Relaxed structures: Nb2AgTe4

In Nb2AgTe4, every Nb atom was replaced by V, Sb, Ta or W. Each began in the structure of Nb2AgTe4, and the atoms and the lattice relaxed within its symmetry.

Nb2AgTe4 (P3m1), relaxed in rev-vdW-DF2 (VASP):
{"group": "P3m1", "cell": {"a": 3.714, "c": 15.096}, "sites": [["Ag", "1a", 0, 0, 0.0014], ["Nb", "1a", 0, 0, 0.2507], ["Nb", "1b", "1/3", "2/3", 0.7053], ["Te", "1a", 0, 0, 0.5853], ["Te", "1a", 0, 0, 0.8237], ["Te", "1b", "1/3", "2/3", 0.1309], ["Te", "1b", "1/3", "2/3", 0.3705]]}

Nb2AgTe4 (P3m1), relaxed in vdW-DF3-opt2 (Quantum ESPRESSO):
{"group": "P3m1", "cell": {"a": 3.723, "c": 15.091}, "sites": [["Ag", "1a", 0, 0, 0.0018], ["Nb", "1a", 0, 0, 0.2508], ["Nb", "1b", "1/3", "2/3", 0.7051], ["Te", "1a", 0, 0, 0.5852], ["Te", "1a", 0, 0, 0.8234], ["Te", "1b", "1/3", "2/3", 0.1311], ["Te", "1b", "1/3", "2/3", 0.3705]]}

V2AgTe4 (P3m1), spin-polarized, unstable to distortion according to a learned potential, relaxed in rev-vdW-DF2 (VASP):
{"group": "P3m1", "cell": {"a": 3.619, "c": 14.835}, "sites": [["Ag", "1a", 0, 0, 0.9988], ["Te", "1a", 0, 0, 0.5886], ["Te", "1a", 0, 0, 0.8171], ["Te", "1b", "1/3", "2/3", 0.1386], ["Te", "1b", "1/3", "2/3", 0.3678], ["V", "1a", 0, 0, 0.2532], ["V", "1b", "1/3", "2/3", 0.7038]]}

Sb2AgTe4 (P3m1), unstable to distortion according to a learned potential, relaxed in rev-vdW-DF2 (VASP):
{"group": "P3m1", "cell": {"a": 4.065, "c": 15.4}, "sites": [["Ag", "1a", 0, 0, 0.0093], ["Sb", "1a", 0, 0, 0.2585], ["Sb", "1b", "1/3", "2/3", 0.7005], ["Te", "1a", 0, 0, 0.5728], ["Te", "1a", 0, 0, 0.8341], ["Te", "1b", "1/3", "2/3", 0.1112], ["Te", "1b", "1/3", "2/3", 0.3815]]}

Ta2AgTe4 (P3m1), unstable to distortion according to a learned potential, relaxed in rev-vdW-DF2 (VASP):
{"group": "P3m1", "cell": {"a": 3.713, "c": 15.114}, "sites": [["Ag", "1a", 0, 0, 0.0009], ["Ta", "1a", 0, 0, 0.251], ["Ta", "1b", "1/3", "2/3", 0.7052], ["Te", "1a", 0, 0, 0.5859], ["Te", "1a", 0, 0, 0.8234], ["Te", "1b", "1/3", "2/3", 0.1313], ["Te", "1b", "1/3", "2/3", 0.3702]]}

W2AgTe4 (P3m1), unstable to distortion according to a learned potential, relaxed in rev-vdW-DF2 (VASP):
{"group": "P3m1", "cell": {"a": 3.515, "c": 16.146}, "sites": [["Ag", "1a", 0, 0, 0.9876], ["Te", "1a", 0, 0, 0.5855], ["Te", "1a", 0, 0, 0.812], ["Te", "1b", "1/3", "2/3", 0.1471], ["Te", "1b", "1/3", "2/3", 0.3748], ["W", "1a", 0, 0, 0.2615], ["W", "1b", "1/3", "2/3", 0.6993]]}

W2AgTe4 (P3m1), unstable to distortion according to a learned potential, relaxed in vdW-DF3-opt2 (Quantum ESPRESSO):
{"group": "P3m1", "cell": {"a": 3.525, "c": 16.094}, "sites": [["Ag", "1a", 0, 0, 0.9884], ["Te", "1a", 0, 0, 0.5851], ["Te", "1a", 0, 0, 0.8124], ["Te", "1b", "1/3", "2/3", 0.1464], ["Te", "1b", "1/3", "2/3", 0.375], ["W", "1a", 0, 0, 0.2612], ["W", "1b", "1/3", "2/3", 0.6994]]}

W2AgTe4 (P3m1), held on the lattice of Nb2AgTe4, relaxed in r2SCAN+rVV10 (VASP):
{"group": "P3m1", "cell": {"a": 3.739, "c": 15.048}, "sites": [["Ag", "1a", 0, 0, 0.9973], ["Te", "1a", 0, 0, 0.5909], ["Te", "1a", 0, 0, 0.8169], ["Te", "1b", "1/3", "2/3", 0.1376], ["Te", "1b", "1/3", "2/3", 0.3668], ["W", "1a", 0, 0, 0.2532], ["W", "1b", "1/3", "2/3", 0.7052]]}

W2AgTe4 (P3m1), held on the lattice of Nb2AgTe4, relaxed in rev-vdW-DF2 (VASP):
{"group": "P3m1", "cell": {"a": 3.714, "c": 15.094}, "sites": [["Ag", "1a", 0, 0, 0.9958], ["Te", "1a", 0, 0, 0.585], ["Te", "1a", 0, 0, 0.8143], ["Te", "1b", "1/3", "2/3", 0.1404], ["Te", "1b", "1/3", "2/3", 0.3733], ["W", "1a", 0, 0, 0.2584], ["W", "1b", "1/3", "2/3", 0.7007]]}
